Relaxed structures: P21/c HfO2(10-1) on Pnna BiTaO4(110)

2 cells of HfO2(10-1) on 1 of BiTaO4(110), with [010] along [001]; the film is strained by −2.7% and −4.0% in the plane and +4.3% along its normal. The learned potential PET-MAD placed the film on the substrate, for up to three pairs of terminations. DFT then relaxed up to 6 Å on each side of the interface, with the rest of the substrate held and the rest of the film rigid, and the same atoms of each slab alone.

The interface (16 Bi, 40 Hf, 144 O and 16 Ta atoms), relaxed in r2SCAN+rVV10:
216
Lattice="4.963 0 0 0 13.0361 0 0 0 56" pbc="T T F"
O 2.699 7.622 7.209
O 1.837 4.82 7.335
Ta 1.718 6.536 8.195
O 0.59 10.861 8.477
Bi 1.26 3.216 8.566
Bi 3.981 9.536 8.829
O 4.832 0.602 8.86
O 0.462 7.761 9.033
O 0.269 4.903 9.428
Ta 0.97 12.399 9.576
O 2.769 6.319 9.722
O 2.27 0.746 9.781
O 2.888 3.443 9.902
O 2.76 11.019 10.256
Ta 3.812 4.973 10.723
O 4.611 9.429 10.966
Bi 3.621 1.362 11.177
O 0.124 12.275 11.23
Bi 1.114 7.976 11.35
O 4.537 6.524 11.709
O 4.842 3.748 11.838
Ta 3.657 10.896 12.015
O 2.443 4.932 12.244
O 2.884 12.613 12.526
O 2 2.073 12.577
O 2.445 9.701 12.855
Ta 1.241 3.767 13.183
O 0.035 10.879 13.435
O 0.438 8.123 13.54
Bi 1.36 0.178 13.872
Bi 3.842 6.696 13.872
O 0.438 5.269 14.205
O 0.035 2.512 14.309
Ta 1.241 9.624 14.562
O 2.446 3.675 14.867
O 2.043 11.361 15.092
O 2.92 0.813 15.193
O 2.517 8.499 15.418
Ta 3.722 2.55 15.723
O 4.928 9.662 15.976
O 4.525 6.905 16.08
Bi 1.121 5.478 16.413
Bi 3.603 11.996 16.413
O 4.525 4.051 16.745
O 4.928 1.295 16.849
Ta 3.722 8.407 17.102
O 2.517 2.458 17.407
O 2.92 10.144 17.632
O 2.043 12.631 17.733
O 2.446 7.281 17.959
Ta 1.241 1.332 18.263
O 0.035 8.444 18.516
O 0.438 5.688 18.621
Bi 3.842 4.261 18.953
Bi 1.36 10.779 18.953
O 0.438 2.834 19.285
O 0.035 0.077 19.39
Ta 1.241 7.189 19.642
O 2.446 1.24 19.947
O 2.043 8.927 20.173
O 2.92 11.414 20.273
O 2.517 6.064 20.499
Ta 3.722 0.115 20.804
O 4.928 7.227 21.056
O 4.525 4.471 21.161
Bi 1.121 3.043 21.493
Bi 3.603 9.562 21.493
O 4.525 1.616 21.826
O 4.928 11.896 21.93
Ta 3.64 6.021 22.193
O 2.476 0.063 22.462
O 3.023 7.727 22.766
O 2.137 10.216 22.866
O 2.346 4.937 23.076
Ta 1.277 11.901 23.287
O 4.891 5.932 23.727
O 0.413 3.246 23.768
Bi 3.794 1.808 23.963
Bi 1.109 8.291 24.2
O 4.891 10.477 24.152
O 0.278 0.235 24.319
Ta 1.13 4.821 24.768
O 2.498 11.823 25.006
O 1.997 6.501 25.347
O 2.581 3.622 25.375
Ta 3.703 10.443 25.587
O 4.447 8.489 25.761
O 2.126 9.308 25.877
O 4.423 1.954 26.137
Bi 1.044 0.566 26.438
O 0.14 4.585 26.516
Bi 3.114 7.424 27.032
O 4.659 11.246 26.984
Ta 3.425 3.408 27.092
O 2.083 2.158 27.724
O 2.638 5.062 27.68
O 0.19 7.018 28.113
O 4.954 0.401 28.307
Hf 0.749 5.087 28.745
O 4.456 3.206 28.842
Hf 0.428 11.48 28.971
O 4.357 9.616 29.163
O 1.858 10.027 29.375
Hf 1.01 1.728 29.551
Hf 0.833 8.259 29.621
O 1.787 3.654 29.779
O 1.858 12.889 29.838
O 1.834 6.444 29.907
O 4.285 5.305 30.365
O 4.241 11.791 30.51
Hf 3.495 3.475 30.907
O 4.494 1.531 31.033
Hf 3.369 9.915 30.963
O 4.47 7.991 31.153
O 2.058 1.866 31.479
Hf 3.046 6.503 31.548
O 2.002 8.422 31.476
Hf 3.011 0.022 31.563
O 2.187 11.227 32.014
O 2.378 4.68 32.141
O 4.799 3.599 32.51
O 4.712 10.095 32.532
Hf 0.547 1.747 33.047
Hf 0.539 8.243 33.079
O 4.5 6.328 33.2
O 4.473 12.859 33.165
O 1.971 0.234 33.505
O 1.994 6.77 33.493
Hf 0.98 4.856 33.633
Hf 0.939 11.368 33.627
O 1.68 2.993 34.189
O 1.68 9.511 34.189
O 4.161 1.911 34.573
O 4.161 8.429 34.573
Hf 3.449 0.042 35.114
Hf 3.449 6.56 35.114
O 4.463 4.634 35.261
O 4.463 11.152 35.261
O 2.004 5.094 35.557
O 2.004 11.612 35.557
Hf 3.019 3.167 35.707
Hf 3.019 9.685 35.707
O 2.308 1.298 36.249
O 2.308 7.816 36.249
O 4.789 0.216 36.633
O 4.789 6.734 36.633
Hf 0.539 4.867 37.174
Hf 0.539 11.385 37.174
O 4.488 2.941 37.321
O 4.488 9.459 37.321
O 1.983 3.399 37.617
O 1.983 9.917 37.617
Hf 0.967 1.473 37.766
Hf 0.967 7.992 37.766
O 1.68 6.122 38.308
O 1.68 12.64 38.308
O 4.161 5.04 38.692
O 4.161 11.558 38.692
Hf 3.449 3.171 39.233
Hf 3.449 9.689 39.233
O 4.463 1.245 39.38
O 4.463 7.763 39.38
O 2.004 1.704 39.676
O 2.004 8.223 39.676
Hf 3.019 6.296 39.826
Hf 3.019 12.814 39.826
O 2.308 4.427 40.368
O 2.308 10.945 40.368
O 4.789 3.345 40.752
O 4.789 9.863 40.752
Hf 0.539 1.477 41.293
Hf 0.539 7.995 41.293
O 4.488 6.07 41.44
O 4.488 12.588 41.44
O 1.983 0.009 41.736
O 1.983 6.527 41.736
Hf 0.967 4.602 41.886
Hf 0.967 11.12 41.886
O 1.68 2.732 42.427
O 1.68 9.251 42.427
O 4.161 1.65 42.811
O 4.161 8.168 42.811
Hf 3.434 6.326 43.386
Hf 3.434 12.844 43.386
O 4.465 4.408 43.506
O 4.465 10.926 43.506
O 2.007 4.822 43.794
O 2.007 11.34 43.794
Hf 3.02 2.897 43.952
Hf 3.02 9.415 43.952
O 2.235 1.078 44.47
O 2.235 7.596 44.47
O 4.698 6.468 45.006
O 4.698 12.987 45.006
Hf 0.547 4.614 45.381
Hf 0.547 11.132 45.381
O 4.498 2.73 45.539
O 4.498 9.248 45.539
O 2.013 3.163 45.941
O 2.013 9.682 45.941
Hf 0.936 1.245 46.133
Hf 0.936 7.763 46.133
O 1.85 5.863 46.411
O 1.85 12.381 46.411
O 4.452 4.75 47.101
O 4.452 11.268 47.101
Hf 3.355 2.935 47.503
Hf 3.355 9.453 47.503
O 4.478 1.156 47.682
O 4.478 7.674 47.682
O 2.046 1.412 47.904
Hf 3.109 6.072 47.874
O 2.046 7.93 47.904
Hf 3.109 12.59 47.874
O 2.682 4.347 48.783
O 2.682 10.865 48.783

The strained slab of P21/c HfO2(10-1) alone (40 Hf and 80 O atoms), relaxed in r2SCAN+rVV10:
120
Lattice="4.963 0 0 0 13.0361 0 0 0 33.6" pbc="T T F"
O 0.199 0.3 6.518
O 0.199 6.819 6.517
O 4.533 3.236 7.407
Hf 0.626 5.09 7.419
O 4.533 9.754 7.407
Hf 0.626 11.609 7.42
O 2.001 3.486 7.621
O 2.001 10.003 7.621
Hf 0.873 1.705 7.798
Hf 0.873 8.223 7.797
O 1.957 6.406 8.213
O 1.958 12.925 8.213
O 4.339 5.307 8.892
O 4.339 11.825 8.893
Hf 3.423 3.401 9.17
Hf 3.423 9.919 9.17
O 4.495 1.481 9.361
O 4.495 7.999 9.361
O 2.019 1.914 9.76
O 2.019 8.432 9.761
Hf 3.031 0.032 9.921
Hf 3.031 6.55 9.921
O 2.218 4.693 10.297
O 2.218 11.211 10.296
O 4.721 3.568 10.833
O 4.72 10.086 10.833
Hf 0.542 1.749 11.354
Hf 0.541 8.267 11.354
O 4.494 6.339 11.503
O 4.493 12.857 11.503
O 1.985 0.237 11.797
O 1.985 6.756 11.797
Hf 0.954 4.837 11.913
Hf 0.954 11.355 11.912
O 1.683 2.992 12.489
O 1.683 9.51 12.489
O 4.164 1.909 12.873
O 4.164 8.427 12.873
Hf 3.452 0.041 13.414
Hf 3.452 6.559 13.414
O 4.466 4.633 13.562
O 4.466 11.151 13.562
O 2.007 5.092 13.857
O 2.007 11.61 13.857
Hf 3.022 3.166 14.007
Hf 3.022 9.684 14.007
O 2.311 1.297 14.55
O 2.311 7.815 14.55
O 4.792 0.214 14.933
O 4.792 6.733 14.933
Hf 0.542 4.865 15.474
Hf 0.542 11.383 15.474
O 4.49 2.94 15.621
O 4.49 9.458 15.621
O 1.986 3.397 15.917
O 1.986 9.915 15.917
Hf 0.97 1.472 16.067
Hf 0.97 7.99 16.067
O 1.683 6.12 16.608
O 1.683 12.638 16.608
O 4.164 5.038 16.992
O 4.164 11.556 16.992
Hf 3.452 3.17 17.533
Hf 3.452 9.688 17.533
O 4.466 1.243 17.68
O 4.466 7.761 17.68
O 2.007 1.703 17.976
O 2.007 8.221 17.976
Hf 3.022 6.294 18.126
Hf 3.022 12.813 18.126
O 2.311 4.425 18.669
O 2.311 10.944 18.669
O 4.792 3.343 19.052
O 4.792 9.861 19.052
Hf 0.542 1.476 19.593
Hf 0.542 7.994 19.593
O 4.49 6.068 19.74
O 4.49 12.586 19.74
O 1.986 0.008 20.036
O 1.986 6.526 20.036
Hf 0.97 4.601 20.186
Hf 0.97 11.119 20.186
O 1.683 2.731 20.727
O 1.683 9.249 20.727
O 4.164 1.649 21.111
O 4.164 8.167 21.111
Hf 3.437 6.324 21.686
Hf 3.437 12.843 21.686
O 4.468 4.406 21.806
O 4.468 10.924 21.806
O 2.01 4.82 22.094
O 2.01 11.338 22.094
Hf 3.022 2.896 22.252
Hf 3.022 9.414 22.252
O 2.238 1.077 22.77
O 2.238 7.595 22.77
O 4.701 6.467 23.306
O 4.701 12.985 23.306
Hf 0.55 4.612 23.681
Hf 0.55 11.131 23.681
O 4.5 2.729 23.839
O 4.5 9.247 23.839
O 2.016 3.162 24.242
O 2.016 9.68 24.242
Hf 0.939 1.243 24.433
Hf 0.939 7.761 24.433
O 1.853 5.862 24.712
O 1.853 12.38 24.712
O 4.454 4.749 25.401
O 4.454 11.267 25.401
Hf 3.358 2.933 25.803
Hf 3.358 9.451 25.803
O 4.481 1.154 25.983
O 4.481 7.672 25.983
O 2.049 1.41 26.204
Hf 3.112 6.07 26.174
O 2.049 7.928 26.204
Hf 3.112 12.588 26.174
O 2.685 4.345 27.083
O 2.685 10.863 27.083

The interface (16 Bi, 40 Hf, 144 O and 16 Ta atoms), relaxed in r2SCAN+rVV10:
216
Lattice="4.963 0 0 0 13.0361 0 0 0 56" pbc="T T F"
O 0.334 6.961 6.697
O 2.072 4.625 7.393
O 2.77 7.679 7.536
Bi 4.545 8.728 7.563
Ta 1.546 6.361 8.019
O 0.625 11.393 8.171
Bi 1.244 3.184 8.635
O 0.175 4.949 9.216
O 0.463 7.678 9.159
O 2.142 0.594 9.648
Ta 1.276 11.922 9.737
O 2.547 6.124 9.765
O 2.867 3.329 9.946
O 2.461 10.623 10.34
Ta 3.781 5.035 10.663
O 4.802 12.246 10.924
O 4.729 9.516 10.988
Bi 3.473 1.336 11.168
Bi 1.174 8.025 11.251
O 4.562 6.509 11.642
O 4.954 3.727 11.71
Ta 3.732 10.768 11.978
O 2.549 4.847 12.268
O 2.762 12.544 12.374
O 1.992 2.017 12.574
O 2.492 9.656 12.884
Ta 1.241 3.767 13.147
O 0.035 10.879 13.399
O 0.438 8.123 13.504
Bi 1.36 0.178 13.836
Bi 3.842 6.696 13.836
O 0.438 5.269 14.168
O 0.035 2.512 14.273
Ta 1.241 9.624 14.526
O 2.446 3.675 14.83
O 2.043 11.361 15.056
O 2.92 0.813 15.157
O 2.517 8.499 15.382
Ta 3.722 2.55 15.687
O 4.928 9.662 15.939
O 4.525 6.905 16.044
Bi 1.121 5.478 16.376
Bi 3.603 11.996 16.376
O 4.525 4.051 16.709
O 4.928 1.295 16.813
Ta 3.722 8.407 17.066
O 2.517 2.458 17.371
O 2.92 10.144 17.596
O 2.043 12.631 17.697
O 2.446 7.281 17.922
Ta 1.241 1.332 18.227
O 0.035 8.444 18.48
O 0.438 5.688 18.584
Bi 3.842 4.261 18.917
Bi 1.36 10.779 18.917
O 0.438 2.834 19.249
O 0.035 0.077 19.354
Ta 1.241 7.189 19.606
O 2.446 1.24 19.911
O 2.043 8.927 20.136
O 2.92 11.414 20.237
O 2.517 6.064 20.463
Ta 3.722 0.115 20.767
O 4.928 7.227 21.02
O 4.525 4.471 21.125
Bi 1.121 3.043 21.457
Bi 3.603 9.562 21.457
O 4.525 1.616 21.789
O 4.928 11.896 21.894
Ta 3.746 5.953 22.152
O 2.477 0.09 22.488
O 2.978 7.71 22.751
O 2.176 10.293 22.887
O 2.6 4.797 23.14
O 0.294 6.07 23.271
Ta 1.227 11.967 23.312
O 0.474 3.193 23.631
Bi 3.787 1.865 23.986
Bi 1.412 8.137 24.097
O 0.22 0.308 24.329
O 0.041 10.569 24.367
Ta 1.15 4.755 24.686
O 2.429 11.958 25.126
O 1.947 6.434 25.3
O 4.506 5.116 25.495
O 2.85 9.006 25.619
Ta 3.668 10.661 25.637
O 2.112 3.55 25.855
O 4.07 1.944 26.396
Bi 0.656 0.537 26.794
Bi 3.526 6.333 27.008
O 4.55 11.027 27.254
Ta 3.03 3.181 27.617
O 4.513 4.41 27.782
O 2.138 4.878 28.053
O 1.645 1.906 28.163
O 0.075 6.946 28.607
O 4.647 0.17 28.651
Hf 0.131 11.3 29.404
O 3.847 2.666 29.465
Hf 0.503 4.998 29.457
O 4.104 9.48 29.655
O 1.601 9.913 29.863
Hf 0.587 1.504 30.031
Hf 0.602 8.15 30.114
O 1.394 3.397 30.245
O 1.473 12.696 30.347
O 1.643 6.358 30.44
O 3.961 5.073 30.879
O 3.914 11.647 30.947
Hf 3.137 3.215 31.426
Hf 3.106 9.756 31.456
O 4.19 1.296 31.632
O 4.216 7.806 31.635
O 1.727 1.669 31.973
O 1.746 8.283 32.016
Hf 2.779 6.34 32.1
Hf 2.688 12.866 32.057
O 1.913 11.037 32.538
O 2.019 4.51 32.597
O 4.464 3.407 33.018
O 4.436 9.921 33.021
Hf 0.231 1.546 33.562
Hf 0.253 8.07 33.583
O 4.21 6.148 33.713
O 4.159 12.656 33.687
O 1.664 0.051 34.016
O 1.7 6.583 34
Hf 0.674 4.658 34.134
Hf 0.643 11.19 34.139
O 1.379 2.809 34.699
O 1.379 9.327 34.699
O 3.86 1.727 35.084
O 3.86 8.245 35.084
Hf 3.148 6.376 35.624
Hf 3.148 12.894 35.624
O 4.162 4.45 35.772
O 4.162 10.968 35.772
O 1.703 4.91 36.067
O 1.703 11.428 36.067
Hf 2.718 2.983 36.217
Hf 2.718 9.501 36.217
O 2.006 1.114 36.76
O 2.006 7.632 36.76
O 4.488 0.032 37.143
O 4.488 6.55 37.143
Hf 0.238 4.682 37.684
Hf 0.238 11.2 37.684
O 4.186 2.757 37.831
O 4.186 9.275 37.831
O 1.682 3.214 38.127
O 1.682 9.732 38.127
Hf 0.666 1.289 38.277
Hf 0.666 7.807 38.277
O 1.379 5.938 38.818
O 1.379 12.456 38.818
O 3.86 4.855 39.203
O 3.86 11.373 39.203
Hf 3.148 2.987 39.743
Hf 3.148 9.505 39.743
O 4.162 1.061 39.891
O 4.162 7.579 39.891
O 1.703 1.52 40.186
O 1.703 8.038 40.186
Hf 2.718 6.112 40.336
Hf 2.718 12.63 40.336
O 2.006 4.243 40.879
O 2.006 10.761 40.879
O 4.488 3.16 41.262
O 4.488 9.679 41.262
Hf 0.238 1.293 41.803
Hf 0.238 7.811 41.803
O 4.186 5.886 41.95
O 4.186 12.404 41.95
O 1.682 6.343 42.246
O 1.682 12.861 42.246
Hf 0.666 4.418 42.396
Hf 0.666 10.936 42.396
O 1.379 2.548 42.937
O 1.379 9.066 42.937
O 3.86 1.466 43.322
O 3.86 7.984 43.322
Hf 3.132 6.142 43.897
Hf 3.132 12.66 43.897
O 4.164 4.224 44.016
O 4.164 10.742 44.016
O 1.706 4.638 44.304
O 1.706 11.156 44.304
Hf 2.718 2.713 44.462
Hf 2.718 9.231 44.462
O 1.934 0.894 44.98
O 1.934 7.412 44.98
O 4.396 6.284 45.516
O 4.396 12.802 45.516
Hf 0.246 4.43 45.891
Hf 0.246 10.948 45.891
O 4.196 2.546 46.049
O 4.196 9.064 46.049
O 1.712 2.979 46.452
O 1.712 9.497 46.452
Hf 0.635 1.06 46.643
Hf 0.635 7.578 46.643
O 1.549 5.679 46.922
O 1.549 12.197 46.922
O 4.15 4.566 47.611
O 4.15 11.084 47.611
Hf 3.054 2.75 48.013
Hf 3.054 9.268 48.013
O 4.177 0.972 48.193
O 4.177 7.49 48.193
O 1.744 1.227 48.414
Hf 2.808 5.887 48.384
O 1.744 7.745 48.414
Hf 2.808 12.405 48.384
O 2.381 4.162 49.294
O 2.381 10.68 49.294
